Relaxed structures: InAs0.1875P0.6875Sb0.125/In0.875Ga0.125As0.3125Sb0.6875 on GaSb(001)

Each layer is strained to the substrate's lattice, and an alloy is one quasirandom cell.

Bulk InAs0.1875P0.6875Sb0.125, strained in its (001) plane (3 As, 16 In, 11 P and 2 Sb atoms), relaxed in r2SCAN+rVV10:
32
Lattice="8.6394 0 0 0 8.6394 0 0 0 11.7504" pbc="T T T"
In 8.586 4.329 0.718
In 8.569 8.631 0.74
In 4.371 4.453 0.823
In 4.384 8.516 0.849
As 2.137 4.342 2.237
P 6.503 4.342 2.244
As 2.135 8.619 2.238
P 6.504 8.619 2.252
In 6.481 2.15 3.632
In 2.165 2.161 3.739
In 6.5 6.491 3.665
In 2.146 6.48 3.774
P 4.366 2.145 5.113
P 8.6 2.144 5.108
P 4.365 6.493 5.119
P 8.599 6.494 5.112
In 4.461 4.316 6.509
In 8.514 4.335 6.473
In 8.585 8.62 6.544
In 4.381 0.001 6.578
Sb 2.147 4.34 8.044
P 6.509 4.346 8.042
As 2.141 8.603 8.028
P 6.504 8.618 8.04
In 6.594 2.16 9.41
In 6.493 6.488 9.523
In 2.003 2.058 9.585
In 2.16 6.564 9.699
Sb 4.35 2.15 11.036
P 4.372 6.5 11.037
P 8.596 6.496 11.043
P 8.569 2.144 11.053

Bulk In0.875Ga0.125As0.3125Sb0.6875, strained in its (001) plane (5 As, 2 Ga, 14 In and 11 Sb atoms), relaxed in r2SCAN+rVV10:
32
Lattice="8.6394 0 0 0 8.6394 0 0 0 13.1502" pbc="T T T"
In 4.327 4.338 0.788
In 0 4.351 0.807
In 0.109 8.611 0.939
In 4.215 8.627 0.921
Sb 2.177 4.303 2.528
Sb 6.469 4.305 2.523
As 2.188 0.022 2.579
Sb 6.456 0.007 2.556
In 2.186 2.087 4.238
In 6.352 6.457 4.231
In 2.274 6.557 4.151
In 6.454 2.174 4.316
Sb 0.009 6.514 5.748
As 0.022 2.115 5.773
As 4.294 2.232 5.867
As 4.297 6.409 5.853
In 0.04 4.237 7.309
Ga 4.285 4.33 7.251
In 4.367 8.631 7.337
In 8.575 0.072 7.427
As 6.45 0.018 8.943
Sb 6.379 4.306 8.863
Sb 2.264 4.392 8.966
Sb 2.174 8.567 9.061
In 6.473 6.567 10.531
In 6.451 2.077 10.554
In 2.184 2.186 10.646
Ga 2.184 6.458 10.616
Sb 0.085 6.511 12.206
Sb 4.25 6.524 12.23
Sb 4.34 2.119 12.332
Sb 8.62 2.128 12.312

A superlattice of the two layers (14 As, 2 Ga, 46 In, 17 P and 17 Sb atoms), relaxed in r2SCAN:
96
Lattice="8.6394 0 0 0 8.6394 0 0 0 37.3543" pbc="T T T"
In 4.346 0.015 0.694
In 4.34 4.298 0.683
In 8.61 0.085 0.79
In 8.618 4.229 0.777
As 2.186 0.028 2.24
P 6.45 0.025 2.171
As 2.186 4.288 2.24
P 6.452 4.291 2.18
In 6.455 2.143 3.636
In 6.458 6.493 3.569
In 2.18 6.478 3.719
In 2.187 2.157 3.792
P 8.587 6.495 5.021
P 8.587 2.142 5.104
P 4.373 6.494 5.103
P 4.376 2.143 5.16
In 8.509 4.356 6.444
In 4.464 4.33 6.521
In 8.58 8.599 6.521
In 4.383 8.626 6.593
Sb 2.136 4.346 8.044
P 6.519 4.354 8.041
As 2.131 8.593 8.035
P 6.512 8.609 8.044
In 6.593 2.16 9.409
In 6.493 6.485 9.534
In 1.997 2.058 9.597
In 2.157 6.559 9.722
P 8.557 2.146 11.068
Sb 4.356 2.153 11.059
P 4.38 6.498 11.062
P 8.586 6.494 11.059
In 8.568 4.333 12.49
In 8.549 8.628 12.507
In 4.388 4.457 12.616
In 4.406 8.514 12.633
As 2.124 4.355 13.99
As 2.125 8.608 13.976
P 6.516 4.353 14.072
P 6.516 8.609 14.075
In 6.498 2.149 15.46
In 2.141 2.155 15.453
In 2.118 6.489 15.536
In 6.523 6.493 15.537
P 4.308 2.141 16.84
P 0.012 2.135 16.923
P 4.311 6.5 16.909
P 0.009 6.508 17.008
In 4.255 0.034 18.338
In 0.009 4.3 18.332
In 4.315 4.291 18.251
In 0.07 0.024 18.454
As 2.214 0.041 20.018
Sb 2.195 4.29 20.031
Sb 6.449 4.265 20.014
Sb 6.429 0.042 20.069
In 2.28 6.578 21.607
In 2.195 2.074 21.726
In 6.344 6.449 21.691
In 6.447 2.179 21.851
Sb 0.01 6.517 23.215
As 0.034 2.113 23.279
As 4.295 6.416 23.334
As 4.284 2.227 23.386
Ga 4.28 4.339 24.746
In 0.044 4.248 24.803
In 8.58 0.06 24.925
In 4.363 8.623 24.851
Sb 6.378 4.313 26.364
As 6.455 0.015 26.45
Sb 2.265 4.397 26.473
Sb 2.172 8.568 26.582
In 6.47 6.567 28.046
In 6.45 2.08 28.062
Ga 2.189 6.454 28.135
In 2.188 2.195 28.169
Sb 0.087 6.506 29.721
Sb 8.616 2.14 29.829
Sb 4.251 6.527 29.763
Sb 4.345 2.117 29.864
In 4.343 4.34 31.479
In 8.629 4.358 31.492
In 0.122 8.612 31.592
In 4.211 8.626 31.621
Sb 2.177 4.301 33.209
Sb 6.474 4.317 33.24
Sb 6.487 8.633 33.221
As 2.166 0.022 33.274
In 2.251 6.549 34.847
In 2.159 2.097 34.936
In 6.488 2.147 34.991
In 6.381 6.482 34.951
As 0.013 2.148 36.514
As 4.313 2.145 36.488
Sb 0.023 6.486 36.516
As 4.291 6.49 36.525
